Relaxed crystal structures

YFeCo (Imma), relaxed in PBEsol:
{"group": "Imma", "cell": {"a": 5.18, "b": 4.976, "c": 7.005}, "sites": [["Y", "4e", 0, 0.25, 0.3751], ["Fe", "4a", 0, 0, 0], ["Co", "4d", 0.25, 0.25, 0.75]]}

CoPt (P4/mmm), relaxed in PBEsol:
{"group": "P4/mmm", "cell": {"a": 2.658, "c": 3.665}, "sites": [["Co", "1a", 0, 0, 0], ["Pt", "1d", 0.5, 0.5, 0.5]]}
